Relaxed point defects in AlIn2N3 (Imm2)

Each is one defect in a periodic cell, named by the atoms that it adds and removes. Nearby atoms may have rearranged, and its site needn't be the most stable one. Unless it was free, the lattice is the bulk crystal's, which may come from another functional.

One N vacancy (Al9In18N26, charge +3), loosely relaxed in r2SCAN+rVV10:
53
Lattice="-10.0519 0 0 -5.0259 -5.0723 -7.1803 -5.0259 -5.0723 7.1803" pbc="T T T"
N -13.381 -5.084 -6.227
N -10.04 -5.083 -6.244
N -6.701 -5.084 -6.228
In -13.377 -6.701 -4.806
In -10.059 -6.716 -4.814
In -6.74 -6.702 -4.807
In -13.375 -3.449 -4.815
In -10.057 -3.436 -4.82
In -6.739 -3.448 -4.817
N -15.083 -6.598 -3.514
N -11.724 -6.615 -3.474
N -8.392 -6.617 -3.475
N -11.723 -3.526 -3.485
N -8.39 -3.524 -3.486
N -5.03 -3.536 -3.532
Al -15.061 -5.065 -2.413
Al -11.697 -5.068 -2.418
Al -8.381 -5.068 -2.421
In -15.086 -8.245 -2.249
In -5.037 -1.905 -2.239
N -13.385 -5.078 -1.438
N -10.036 -5.078 -1.416
N -6.688 -5.078 -1.441
N -16.787 -8.62 -1.114
N -13.387 -8.617 -1.119
N -10.061 -8.585 -1.05
N -6.74 -1.529 -1.105
N -3.336 -1.531 -1.111
N -10.063 -1.556 -1.048
In -13.406 -6.733 -0.046
In -10.055 -6.711 -0.02
In -6.697 -6.731 -0.047
In -13.405 -3.413 -0.044
In -10.055 -3.435 -0.02
In -6.704 -3.414 -0.045
N -15.08 -6.62 1.29
N -11.721 -6.623 1.335
N -8.382 -6.621 1.336
N -11.719 -3.517 1.334
N -8.387 -3.519 1.337
N -5.03 -3.521 1.284
Al -12.14 -5.07 2.16
Al -7.936 -5.069 2.156
Al -15.065 -5.07 2.351
N -13.472 -5.078 3.402
N -6.603 -5.079 3.396
In -16.719 -6.757 4.767
In -13.458 -6.758 4.769
In -6.664 -3.393 4.765
In -3.406 -3.393 4.767
Al -15.069 -5.072 7.173
Al -11.713 -5.074 7.17
Al -8.37 -5.073 7.166

One N vacancy (Al9In18N26, charge +1), loosely relaxed in r2SCAN+rVV10:
53
Lattice="-10.0519 0 0 -5.0259 -5.0723 -7.1803 -5.0259 -5.0723 7.1803" pbc="T T T"
N -10.043 -5.076 -6.216
N -6.679 -5.061 -6.212
N -13.402 -5.05 -6.209
In -13.396 -6.721 -4.828
In -10.061 -6.722 -4.8
In -6.724 -6.727 -4.824
In -10.054 -3.423 -4.807
In -6.609 -3.398 -4.788
In -3.444 -3.395 -4.78
N -15.084 -6.623 -3.502
N -11.744 -6.613 -3.477
N -8.378 -6.612 -3.479
N -11.778 -3.517 -3.501
N -8.324 -3.516 -3.505
Al -11.72 -5.066 -2.432
Al -8.361 -5.065 -2.432
Al -15.069 -5.281 -2.264
N -10.039 -5.056 -1.462
N -13.404 -5.07 -1.428
N -6.681 -5.074 -1.428
N -16.765 -8.593 -1.1
N -13.413 -8.591 -1.101
N -10.062 -8.587 -1.105
N -10.047 -1.533 -1.093
N -6.678 -1.54 -1.105
N -3.357 -1.547 -1.096
In -10.055 -6.716 -0.059
Al -13.406 -10.128 -0.02
In -13.397 -6.762 0.014
In -6.72 -6.762 0.012
In -13.415 -3.409 -0.007
In -10.057 -3.409 -0.04
In -6.702 -3.402 -0.015
N -15.084 -6.616 1.314
N -11.712 -6.614 1.299
N -8.402 -6.61 1.306
N -11.726 -3.518 1.291
N -8.386 -3.516 1.291
N -5.034 -3.516 1.309
Al -15.068 -5.065 2.371
Al -11.722 -5.061 2.359
Al -8.36 -5.059 2.359
N -13.387 -5.076 3.34
N -10.04 -5.08 3.336
N -6.693 -5.077 3.344
In -10.044 -6.723 4.734
In -13.415 -3.419 4.749
In -13.399 -6.715 4.755
In -6.696 -6.716 4.757
In -10.065 -3.452 4.763
In -6.711 -3.419 4.751
Al -5.011 -5.054 7.147
Al -11.717 -5.062 7.158

One N vacancy (Al9In18N26, charge -1), loosely relaxed in r2SCAN+rVV10:
53
Lattice="-10.0519 0 0 -5.0259 -5.0723 -7.1803 -5.0259 -5.0723 7.1803" pbc="T T T"
N -13.386 -5.11 -6.27
N -10.036 -5.062 -6.218
N -6.69 -5.096 -6.24
In -13.412 -6.707 -4.832
In -10.062 -6.716 -4.812
In -6.711 -6.718 -4.817
In -3.542 -3.45 -4.835
In -10.049 -3.415 -4.801
In -6.479 -3.411 -4.784
N -15.083 -6.591 -3.467
N -11.743 -6.609 -3.484
N -8.382 -6.621 -3.479
N -11.815 -3.523 -3.543
N -8.293 -3.535 -3.539
Al -11.734 -5.055 -2.448
Al -8.361 -5.066 -2.443
In -5.08 -1.8 -2.411
Al -15.079 -5.16 -2.284
N -10.046 -5.048 -1.475
N -13.39 -5.065 -1.419
N -6.708 -5.083 -1.416
N -16.75 -8.584 -1.088
N -13.403 -8.575 -1.091
N -10.058 -8.586 -1.096
N -10.066 -1.545 -1.131
N -3.361 -1.518 -1.097
N -6.735 -1.521 -1.046
Al -16.743 -10.13 -0.014
Al -13.395 -10.124 -0.022
In -13.39 -6.743 0.017
In -10.039 -6.708 -0.042
In -6.713 -6.749 0.016
In -10.056 -3.4 -0.039
In -6.706 -3.393 -0.022
In -3.361 -3.378 -0.021
N -15.074 -6.604 1.322
N -11.71 -6.598 1.3
N -8.379 -6.595 1.31
N -11.724 -3.522 1.304
N -8.392 -3.52 1.304
N -5.028 -3.516 1.311
Al -15.062 -5.058 2.38
Al -11.703 -5.067 2.384
Al -8.372 -5.064 2.378
N -13.383 -5.074 3.35
N -6.685 -5.062 3.345
N -10.033 -5.098 3.375
In -6.734 -6.728 4.736
In -13.376 -6.741 4.752
In -10.054 -3.453 4.766
In -13.402 -3.425 4.765
In -6.705 -3.413 4.756
Al -15.065 -5.076 7.139

One N vacancy (Al9In18N26, charge +2, atomic moments summing to 0.5 μB), loosely relaxed in r2SCAN+rVV10:
53
Lattice="-10.0519 0 0 -5.0259 -5.0723 -7.1803 -5.0259 -5.0723 7.1803" pbc="T T T"
Al -15.071 -5.071 -7.18
N -13.389 -5.083 -6.212
N -10.042 -5.084 -6.231
N -6.698 -5.081 -6.211
In -13.39 -6.71 -4.791
In -10.059 -6.725 -4.813
In -6.729 -6.707 -4.79
In -13.388 -3.437 -4.802
In -10.058 -3.429 -4.819
In -6.727 -3.437 -4.8
N -15.084 -6.628 -3.478
N -11.722 -6.618 -3.47
N -8.396 -6.618 -3.469
N -11.722 -3.525 -3.483
N -8.394 -3.522 -3.48
N -5.03 -3.499 -3.494
In -15.089 -8.455 -2.373
Al -15.061 -5.062 -2.409
Al -11.7 -5.069 -2.415
Al -8.38 -5.068 -2.416
In -5.037 -1.689 -2.359
N -13.381 -5.077 -1.438
N -10.038 -5.078 -1.413
N -6.691 -5.078 -1.444
N -16.78 -8.623 -1.108
N -13.401 -8.618 -1.112
N -6.73 -1.528 -1.099
N -3.346 -1.531 -1.103
N -10.064 -8.588 -1.05
N -10.065 -1.555 -1.045
In -16.728 -6.744 -0.072
In -13.422 -6.744 -0.064
In -13.419 -3.404 -0.06
In -6.683 -3.405 -0.067
In -10.055 -6.714 -0.013
In -10.055 -3.434 -0.011
N -15.08 -6.62 1.289
N -11.734 -6.623 1.324
N -8.363 -6.623 1.315
N -11.731 -3.514 1.329
N -8.37 -3.516 1.321
N -5.029 -3.525 1.285
Al -12.07 -5.07 2.212
Al -7.982 -5.072 2.179
Al -15.063 -5.072 2.349
N -13.47 -5.08 3.398
N -6.609 -5.081 3.391
In -16.73 -6.754 4.776
In -13.448 -6.752 4.78
In -6.679 -3.4 4.774
In -3.397 -3.4 4.776
Al -11.719 -5.074 7.173
Al -8.368 -5.072 7.171

One Al vacancy (Al8In18N27, charge -3), loosely relaxed in r2SCAN+rVV10:
53
Lattice="-10.0519 0 0 -5.0259 -5.0723 -7.1803 -5.0259 -5.0723 7.1803" pbc="T T T"
N -10.026 -5.069 -6.223
N -13.095 -5.086 -6.107
N -6.949 -5.085 -6.117
In -13.403 -6.695 -4.869
In -6.717 -6.696 -4.86
In -13.401 -3.466 -4.874
In -6.719 -3.463 -4.863
In -10.057 -6.695 -4.785
In -10.054 -3.435 -4.783
N -15.08 -6.612 -3.51
N -11.75 -6.624 -3.465
N -8.367 -6.624 -3.461
N -11.747 -3.506 -3.468
N -8.368 -3.498 -3.46
N -5.027 -3.537 -3.521
Al -15.066 -5.072 -2.446
Al -11.714 -5.066 -2.428
Al -8.371 -5.063 -2.426
N -13.402 -5.079 -1.433
N -10.042 -5.079 -1.444
N -6.675 -5.079 -1.434
N -16.721 -8.599 -1.123
N -13.44 -8.599 -1.127
N -10.069 -8.544 -1.108
N -10.076 -1.585 -1.065
N -6.664 -1.541 -1.108
N -3.396 -1.541 -1.115
In -10.063 -6.759 -0.05
In -13.403 -6.752 -0.032
In -6.709 -6.751 -0.032
In -13.404 -3.397 -0.03
In -10.062 -3.4 -0.047
In -6.711 -3.398 -0.03
N -15.082 -6.616 1.307
N -11.738 -6.612 1.306
N -8.379 -6.613 1.299
N -11.739 -3.541 1.306
N -8.379 -3.541 1.299
N -5.031 -3.513 1.309
Al -15.065 -5.068 2.38
Al -11.731 -5.078 2.364
Al -8.355 -5.078 2.358
N -10.039 -5.087 3.324
N -6.694 -5.084 3.341
N -13.387 -5.082 3.354
In -10.061 -6.752 4.713
In -10.057 -3.409 4.708
In -13.461 -6.701 4.839
In -6.667 -6.712 4.814
In -6.669 -3.431 4.796
In -3.401 -3.433 4.813
Al -11.661 -5.068 7.161
Al -8.398 -5.068 7.158

One Al vacancy (Al8In18N27, charge -2, atomic moments summing to 0.7 μB), loosely relaxed in r2SCAN+rVV10:
53
Lattice="-10.0519 0 0 -5.0259 -5.0723 -7.1803 -5.0259 -5.0723 7.1803" pbc="T T T"
N -10.039 -5.081 -6.229
N -6.952 -5.056 -6.117
N -13.118 -5.05 -6.091
In -13.414 -6.688 -4.878
In -6.704 -6.684 -4.881
In -10.06 -6.71 -4.805
In -10.062 -3.461 -4.777
In -6.718 -3.459 -4.832
In -13.395 -3.45 -4.821
N -11.744 -6.653 -3.467
N -15.081 -6.608 -3.512
N -8.37 -6.632 -3.476
N -8.377 -3.524 -3.455
N -5.03 -3.532 -3.493
N -11.739 -3.532 -3.448
Al -15.068 -5.077 -2.431
Al -11.713 -5.09 -2.414
Al -8.368 -5.082 -2.42
N -13.397 -5.096 -1.429
N -10.039 -5.097 -1.422
N -6.681 -5.091 -1.426
N -10.046 -8.37 -1.239
N -16.726 -8.605 -1.115
N -13.441 -8.604 -1.119
N -10.064 -1.582 -1.111
N -6.682 -1.536 -1.1
N -3.389 -1.546 -1.108
In -10.06 -3.369 -0.053
In -13.411 -6.754 -0.022
In -6.703 -6.754 -0.022
In -10.054 -6.692 0.03
In -13.407 -3.409 -0.034
In -6.711 -3.401 -0.031
N -15.083 -6.639 1.318
N -11.746 -6.616 1.318
N -8.366 -6.616 1.321
N -11.733 -3.535 1.298
N -8.384 -3.532 1.298
N -5.032 -3.529 1.304
Al -15.066 -5.082 2.371
Al -11.726 -5.07 2.361
Al -8.357 -5.069 2.363
N -13.387 -5.093 3.342
N -10.039 -5.081 3.329
N -6.691 -5.098 3.341
In -10.065 -6.741 4.733
In -13.364 -3.44 4.738
In -10.058 -3.402 4.711
In -13.449 -6.724 4.813
In -6.674 -6.733 4.81
In -6.74 -3.462 4.753
Al -11.672 -5.07 7.166
Al -8.402 -5.075 7.166

One In vacancy (Al9In17N27, charge -3), loosely relaxed in r2SCAN+rVV10:
53
Lattice="-10.0519 0 0 -5.0259 -5.0723 -7.1803 -5.0259 -5.0723 7.1803" pbc="T T T"
N -13.406 -5.037 -6.179
N -10.042 -5.035 -6.172
N -6.672 -5.037 -6.179
In -10.067 -3.396 -4.761
In -6.653 -3.372 -4.718
In -3.427 -3.371 -4.717
N -11.731 -6.611 -3.494
N -8.387 -6.613 -3.497
N -5.043 -3.666 -3.482
N -8.392 -3.503 -3.451
N -15.082 -6.755 -3.438
N -11.738 -3.5 -3.448
Al -15.072 -5.147 -2.45
Al -11.727 -5.068 -2.418
Al -8.364 -5.07 -2.42
N -13.39 -5.124 -1.44
N -10.044 -5.087 -1.44
N -6.698 -5.13 -1.442
N -16.761 -8.606 -1.077
N -13.409 -8.605 -1.075
N -10.059 -8.576 -1.103
N -10.06 -1.499 -1.116
N -6.716 -1.499 -1.03
N -3.365 -1.5 -1.015
In -6.652 -3.36 -0.143
In -3.41 -3.363 -0.131
Al -10.04 -10.122 -0.007
In -13.425 -6.744 -0.025
In -10.064 -6.72 -0.001
In -6.707 -6.746 -0.027
In -10.057 -3.377 -0.048
Al -6.702 -0.011 0
Al -3.331 -0.005 0.008
N -11.777 -3.515 1.232
N -8.331 -3.514 1.223
N -15.091 -6.614 1.319
N -11.76 -6.618 1.292
N -8.368 -6.616 1.292
N -5.035 -3.537 1.282
Al -11.69 -5.052 2.342
Al -8.399 -5.047 2.338
In -5.035 -1.666 2.334
Al -5.022 -5.058 2.364
In -11.705 -1.67 2.359
In -8.411 -1.671 2.355
N -10.043 -5.019 3.179
N -13.392 -5.061 3.33
N -6.696 -5.063 3.337
In -13.305 -6.687 4.801
In -6.826 -6.687 4.809
In -10.06 -3.679 4.755
In -13.392 -3.418 4.756
In -6.728 -3.417 4.757

One In vacancy (Al9In17N27, charge -2, atomic moments summing to 0.7 μB), loosely relaxed in r2SCAN+rVV10:
53
Lattice="-10.0519 0 0 -5.0259 -5.0723 -7.1803 -5.0259 -5.0723 7.1803" pbc="T T T"
N -6.698 -5.059 -6.204
N -13.412 -5.039 -6.2
N -10.054 -5.033 -6.175
In -10.068 -6.73 -4.832
In -6.681 -6.741 -4.811
In -10.062 -3.388 -4.766
In -6.661 -3.371 -4.727
In -3.425 -3.375 -4.746
N -11.747 -6.607 -3.499
N -8.39 -6.613 -3.495
N -5.039 -3.67 -3.515
N -11.745 -3.507 -3.461
N -8.391 -3.503 -3.455
N -15.085 -6.733 -3.446
Al -15.08 -5.132 -2.46
Al -11.729 -5.069 -2.422
Al -8.366 -5.07 -2.42
N -13.398 -5.116 -1.446
N -10.048 -5.08 -1.442
N -6.696 -5.119 -1.444
N -16.769 -8.604 -1.078
N -13.428 -8.604 -1.092
N -10.074 -8.581 -1.101
N -10.057 -1.512 -1.123
N -6.694 -1.514 -1.012
N -3.229 -1.522 -0.941
In -13.457 -3.442 -0.075
In -6.663 -3.379 -0.12
Al -13.413 -10.09 0.036
Al -10.048 -10.127 -0.016
In -13.43 -6.747 -0.031
In -10.067 -6.718 -0.008
In -6.714 -6.741 -0.03
In -10.042 -3.388 -0.038
Al -6.707 -0.006 -0.004
N -11.766 -3.518 1.241
N -8.332 -3.517 1.236
N -15.094 -6.607 1.315
N -11.765 -6.619 1.289
N -8.375 -6.609 1.292
N -5.036 -3.531 1.296
Al -8.411 -5.048 2.346
In -8.422 -1.663 2.343
Al -11.692 -5.066 2.356
Al -5.02 -5.061 2.372
N -10.048 -5.016 3.207
N -13.391 -5.068 3.339
N -6.705 -5.059 3.335
In -6.748 -6.698 4.745
In -10.084 -3.626 4.738
In -13.272 -6.695 4.797
In -13.405 -3.418 4.76
In -6.733 -3.405 4.753

One interstitial N atom (Al9In18N28, charge +1, atomic moments summing to 1.4 μB), loosely relaxed in r2SCAN+rVV10:
55
Lattice="-10.0519 0 0 -5.0259 -5.0723 -7.1803 -5.0259 -5.0723 7.1803" pbc="T T T"
N -13.378 -5.106 -6.213
N -10.024 -5.096 -6.236
N -6.676 -5.091 -6.214
In -13.375 -3.432 -4.833
In -10.041 -3.426 -4.834
In -6.706 -3.431 -4.821
N -15.07 -6.626 -3.506
N -11.712 -6.644 -3.486
N -8.37 -6.639 -3.484
N -11.712 -3.533 -3.499
N -8.373 -3.526 -3.494
N -5.01 -3.536 -3.521
Al -15.046 -5.079 -2.45
Al -11.691 -5.086 -2.44
Al -8.358 -5.081 -2.44
In -4.994 -1.856 -2.258
In -15.105 -8.308 -2.244
N -13.373 -5.1 -1.468
N -6.667 -5.084 -1.472
N -10.023 -5.095 -1.444
N -13.376 -8.621 -1.094
N -10.057 -8.608 -1.068
N -10.038 -1.567 -1.065
N -3.294 -1.568 -1.063
N -6.713 -1.546 -1.085
N -16.804 -8.598 -1.046
In -13.375 -6.742 -0.052
In -6.682 -6.715 -0.051
In -13.387 -3.45 -0.051
In -6.697 -3.429 -0.058
In -10.041 -6.73 -0.029
In -10.043 -3.45 -0.03
Al -10.029 -0.016 -0.012
Al -6.685 -0.01 -0.007
Al -3.317 -0.017 -0.013
N -15.054 -6.626 1.268
N -11.724 -6.622 1.303
N -8.338 -6.636 1.272
N -11.732 -3.535 1.282
N -8.35 -3.546 1.288
N -5.019 -3.535 1.262
Al -8.048 -5.098 2.243
Al -15.047 -5.081 2.333
Al -11.993 -5.072 2.267
In -8.354 -1.68 2.365
In -5.015 -1.676 2.356
In -1.682 -1.673 2.358
N -13.487 -5.084 3.365
N -6.56 -5.103 3.353
N -9.383 -5.227 3.532
N -10.657 -4.949 3.59
In -6.678 -3.447 4.749
In -16.717 -6.747 4.76
In -13.415 -6.738 4.757
In -13.428 -3.431 4.767

One interstitial N atom (Al9In18N28, charge +3), loosely relaxed in r2SCAN+rVV10:
55
Lattice="-10.0519 0 0 -5.0259 -5.0723 -7.1803 -5.0259 -5.0723 7.1803" pbc="T T T"
Al -8.38 -5.044 -7.135
N -13.357 -5.033 -6.193
N -10.071 -5.048 -6.184
N -6.689 -5.035 -6.183
In -13.343 -6.604 -4.77
In -10.11 -6.618 -4.761
In -13.395 -3.406 -4.716
In -10.068 -3.417 -4.711
In -6.707 -3.418 -4.747
N -15.053 -6.632 -3.585
N -8.401 -6.637 -3.576
N -11.73 -6.655 -3.412
N -11.734 -3.566 -3.377
N -8.344 -3.468 -3.31
N -5.064 -3.459 -3.313
In -15.094 -8.404 -2.381
In -8.379 -8.413 -2.378
Al -14.997 -5.168 -2.448
Al -8.427 -5.171 -2.445
Al -11.718 -5.114 -2.319
In -11.735 -1.76 -2.216
N -6.681 -5.283 -1.574
N -13.419 -5.149 -1.367
N -10.012 -5.15 -1.369
N -6.704 -1.229 -1.389
In -6.686 -3.268 -1.316
N -10.034 -8.598 -1.05
N -16.759 -8.487 -1.067
N -13.442 -8.602 -1.047
N -9.999 -1.558 -0.97
N -3.42 -1.561 -0.966
Al -16.739 -10.05 -0.045
Al -10.028 -10.112 0.043
In -9.969 -3.465 -0.028
In -3.444 -3.47 -0.016
In -13.415 -6.776 0.079
In -10.061 -6.775 0.076
In -6.708 -6.687 0.063
N -6.692 -3.333 0.874
N -11.729 -3.52 1.22
N -15.096 -6.623 1.401
N -11.736 -6.62 1.397
N -8.378 -6.609 1.393
N -7.884 -3.632 1.383
N -5.496 -3.632 1.402
In -1.679 -1.663 2.309
Al -11.717 -5.016 2.351
Al -8.262 -5.152 2.523
Al -5.121 -5.16 2.527
N -13.448 -4.9 3.265
N -9.983 -4.888 3.26
N -6.694 -5.191 3.574
In -13.558 -6.486 4.669
In -9.897 -6.471 4.66
In -6.712 -3.445 4.868

One interstitial N atom (Al9In18N28, charge -1), loosely relaxed in r2SCAN+rVV10:
55
Lattice="-10.0519 0 0 -5.0259 -5.0723 -7.1803 -5.0259 -5.0723 7.1803" pbc="T T T"
Al -11.728 -5.073 -7.172
Al -8.352 -5.072 -7.174
N -13.407 -5.084 -6.195
N -10.039 -5.087 -6.201
N -6.672 -5.083 -6.198
N -15.087 -6.632 -3.484
N -11.741 -6.639 -3.49
N -8.378 -6.64 -3.491
N -11.74 -3.506 -3.501
N -8.378 -3.506 -3.501
N -5.033 -3.502 -3.493
Al -15.07 -5.067 -2.461
Al -11.723 -5.07 -2.456
Al -8.367 -5.072 -2.458
In -5.029 -1.671 -2.352
In -15.086 -8.46 -2.335
N -13.399 -5.079 -1.483
N -10.042 -5.081 -1.481
N -6.689 -5.08 -1.48
N -10.055 -8.605 -1.107
N -10.053 -1.537 -1.106
N -16.792 -8.585 -1.014
N -13.376 -8.581 -1.013
N -6.734 -1.554 -1.025
N -3.325 -1.558 -1.022
In -13.409 -6.713 -0.058
In -10.062 -6.727 -0.064
In -6.711 -6.713 -0.055
In -13.408 -3.428 -0.064
In -10.061 -3.421 -0.069
In -6.711 -3.428 -0.062
N -11.744 -6.609 1.25
N -11.743 -3.532 1.243
N -8.378 -3.537 1.248
N -15.086 -6.612 1.26
N -8.377 -6.601 1.253
N -5.034 -3.531 1.251
In -11.726 -8.46 2.349
Al -15.063 -5.07 2.318
Al -11.914 -5.07 2.29
Al -8.162 -5.07 2.302
In -15.085 -8.47 2.353
In -8.392 -8.458 2.351
In -11.726 -1.695 2.356
In -8.394 -1.696 2.361
In -5.034 -1.688 2.361
N -13.506 -5.079 3.318
N -6.557 -5.081 3.322
N -10.789 -5.055 3.667
N -9.245 -5.062 3.714
In -13.379 -6.69 4.745
In -6.739 -6.689 4.747
In -13.379 -3.463 4.749
In -6.743 -3.467 4.749
Al -15.067 -5.073 7.155

One interstitial N atom (Al9In18N28, charge -3), loosely relaxed in r2SCAN+rVV10:
55
Lattice="-10.0519 0 0 -5.0259 -5.0723 -7.1803 -5.0259 -5.0723 7.1803" pbc="T T T"
N -13.598 -4.904 -6.254
N -6.687 -5.081 -6.235
N -9.825 -4.911 -6.247
In -13.363 -6.719 -4.807
In -10.094 -6.719 -4.798
In -6.702 -6.709 -4.796
In -13.419 -3.444 -4.813
In -10.044 -3.448 -4.819
In -6.705 -3.43 -4.822
N -15.077 -6.619 -3.453
N -8.372 -3.553 -3.487
N -5.038 -3.55 -3.482
N -11.729 -3.55 -3.479
N -8.37 -6.62 -3.445
N -11.733 -6.634 -3.234
Al -11.715 -5.068 -2.353
Al -8.348 -5.064 -2.386
Al -5.028 -5.065 -2.386
N -13.408 -5.038 -1.41
N -10.019 -5.043 -1.412
N -6.687 -5.043 -1.385
N -6.717 -1.493 -1.331
N -13.377 -8.602 -1.165
N -10.081 -8.596 -1.16
N -10.079 -1.526 -1.112
N -3.34 -1.526 -1.109
N -16.755 -8.643 -1.042
Al -13.341 -10.103 -0.055
Al -10.09 -10.101 -0.057
In -13.41 -6.752 -0.071
In -10.049 -6.75 -0.065
In -6.704 -6.739 -0.02
In -10.057 -3.391 -0.016
In -3.363 -3.389 -0.011
In -6.711 -3.289 0.086
Al -6.699 -0.145 0.071
N -6.696 -1.544 1.209
N -15.065 -6.656 1.293
N -8.391 -6.651 1.298
N -11.731 -6.621 1.282
N -8.5 -3.642 1.31
N -4.919 -3.647 1.315
N -11.733 -3.503 1.314
Al -15.035 -5.123 2.346
Al -8.397 -5.117 2.345
Al -11.715 -5.071 2.355
N -13.383 -5.089 3.331
N -10.044 -5.096 3.334
N -6.688 -5.144 3.302
In -6.711 -6.752 4.739
In -13.431 -6.744 4.715
In -10.044 -6.744 4.725
In -6.702 -3.467 4.69
In -13.382 -3.455 4.773
In -10.077 -3.454 4.771

One interstitial N atom (Al9In18N28, charge +2, atomic moments summing to 0.7 μB), loosely relaxed in r2SCAN+rVV10:
55
Lattice="-10.0519 0 0 -5.0259 -5.0723 -7.1803 -5.0259 -5.0723 7.1803" pbc="T T T"
N -13.379 -5.087 -6.214
N -10.028 -5.082 -6.236
N -6.678 -5.07 -6.216
In -13.366 -6.735 -4.823
In -6.724 -6.719 -4.828
In -13.367 -3.443 -4.81
In -10.042 -3.427 -4.818
In -6.719 -3.424 -4.813
N -15.07 -6.635 -3.522
N -11.709 -6.622 -3.49
N -8.377 -6.621 -3.488
N -5.017 -3.556 -3.517
N -11.711 -3.521 -3.483
N -8.373 -3.519 -3.482
Al -15.05 -5.095 -2.443
Al -11.691 -5.076 -2.429
Al -8.365 -5.075 -2.43
In -15.093 -8.257 -2.225
In -5.012 -1.967 -2.165
N -13.379 -5.101 -1.458
N -6.668 -5.099 -1.459
N -10.025 -5.08 -1.432
N -16.797 -8.623 -1.088
N -13.374 -8.625 -1.113
N -10.053 -8.584 -1.062
N -6.733 -1.56 -1.065
N -3.297 -1.56 -1.063
N -10.044 -1.545 -1.067
In -6.685 -6.736 -0.053
In -13.383 -6.742 -0.042
In -10.05 -6.708 -0.024
In -13.371 -3.448 -0.04
In -10.038 -3.428 -0.035
In -6.7 -3.445 -0.043
Al -6.685 -0.019 0.002
Al -3.322 -0.011 -0.007
N -15.067 -6.625 1.276
N -11.732 -6.603 1.319
N -8.344 -6.634 1.298
N -11.718 -3.515 1.297
N -8.352 -3.533 1.297
N -5.012 -3.533 1.265
Al -7.964 -5.071 2.195
Al -12.048 -5.044 2.231
Al -15.043 -5.073 2.342
In -5.017 -1.664 2.348
N -9.401 -5.385 3.382
N -13.478 -5.074 3.371
N -6.559 -5.077 3.364
N -10.582 -5.135 3.51
In -16.718 -6.736 4.761
In -13.423 -6.736 4.762
In -6.661 -3.409 4.751
In -3.397 -3.405 4.753
Al -15.057 -5.069 7.168

One interstitial N atom (Al9In18N28, charge -2, atomic moments summing to 0.8 μB), loosely relaxed in r2SCAN+rVV10:
55
Lattice="-10.0519 0 0 -5.0259 -5.0723 -7.1803 -5.0259 -5.0723 7.1803" pbc="T T T"
N -13.61 -4.957 -6.253
N -9.893 -4.993 -6.254
N -6.715 -5.1 -6.235
In -13.328 -6.669 -4.77
In -6.679 -6.717 -4.787
In -10.074 -3.483 -4.832
In -13.437 -3.425 -4.846
In -6.716 -3.438 -4.834
In -10.053 -6.801 -4.718
N -11.754 -3.572 -3.502
N -8.392 -3.568 -3.515
N -5.043 -3.541 -3.5
N -15.059 -6.611 -3.446
N -8.341 -6.633 -3.424
N -11.708 -6.659 -3.234
Al -11.71 -5.073 -2.355
Al -8.341 -5.06 -2.387
Al -5.018 -5.052 -2.392
N -13.398 -5.048 -1.409
N -10.012 -5.032 -1.408
N -6.676 -5.022 -1.39
N -6.754 -1.494 -1.342
N -13.408 -8.615 -1.114
N -10.084 -8.598 -1.133
N -3.362 -1.551 -1.123
N -10.096 -1.537 -1.129
N -16.764 -8.62 -1.041
In -13.418 -6.745 -0.053
In -10.059 -6.738 -0.066
In -6.704 -6.712 -0.026
In -13.39 -3.4 -0.009
In -10.025 -3.379 -0.007
In -6.656 -3.264 0.048
Al -6.748 -0.111 0.008
N -6.605 -1.457 1.203
N -15.077 -6.675 1.308
N -11.733 -6.621 1.288
N -8.395 -6.614 1.288
N -4.917 -3.642 1.319
N -11.708 -3.504 1.311
N -8.417 -3.542 1.321
Al -8.374 -5.071 2.34
Al -15.039 -5.129 2.353
Al -11.71 -5.067 2.355
N -13.382 -5.085 3.327
N -10.03 -5.069 3.326
N -6.687 -5.135 3.315
In -13.462 -6.759 4.682
In -6.73 -6.775 4.724
In -10.062 -6.733 4.707
In -6.725 -3.49 4.742
In -13.392 -3.471 4.787
In -10.079 -3.44 4.777
Al -8.342 -5.08 7.127
Al -5.09 -5.053 7.121

One interstitial Al atom (Al10In18N27, charge +3), loosely relaxed in r2SCAN+rVV10:
55
Lattice="-10.0519 0 0 -5.0259 -5.0723 -7.1803 -5.0259 -5.0723 7.1803" pbc="T T T"
N -13.36 -5.177 -6.205
N -9.978 -5.085 -6.204
N -6.686 -5.086 -6.198
In -10.012 -6.722 -4.791
In -6.701 -6.724 -4.787
In -10.026 -3.421 -4.825
In -6.672 -3.42 -4.823
In -13.385 -6.678 -4.476
N -8.358 -6.637 -3.464
N -8.348 -3.581 -3.509
N -11.683 -3.512 -3.467
N -5.014 -3.513 -3.465
N -15.133 -6.617 -3.405
N -11.633 -6.616 -3.416
Al -15.043 -5.06 -2.389
Al -11.676 -5.062 -2.392
Al -8.334 -5.102 -2.415
N -13.357 -5.069 -1.433
N -10.003 -5.134 -1.443
N -6.663 -5.136 -1.444
N -16.738 -8.603 -1.079
N -13.377 -8.576 -1.068
N -10.018 -8.596 -1.082
N -3.32 -1.523 -1.086
N -9.89 -1.581 -0.978
N -6.796 -1.582 -0.974
Al -16.59 -10.063 0.002
Al -13.359 -10.121 -0.013
Al -10.132 -10.054 0.004
In -16.721 -6.765 -0.004
In -10.036 -6.761 -0.004
In -13.377 -6.71 -0.005
In -10.215 -3.63 -0.019
In -6.486 -3.635 -0.019
In -13.374 -3.406 -0.033
Al -8.347 -1.743 0.069
N -8.346 -3.31 1.183
N -15.054 -6.607 1.326
N -11.701 -6.609 1.328
N -8.351 -6.571 1.308
N -11.752 -3.515 1.35
N -4.948 -3.515 1.346
In -8.348 -8.424 2.416
Al -15.026 -5.068 2.386
Al -11.692 -5.069 2.387
Al -8.332 -5.018 2.37
N -13.356 -5.055 3.36
N -10.005 -5.046 3.353
N -6.657 -5.046 3.356
In -13.371 -6.765 4.54
In -10.021 -6.709 4.764
In -6.672 -6.711 4.764
In -13.378 -3.415 4.773
In -10.031 -3.426 4.805
In -6.674 -3.422 4.802
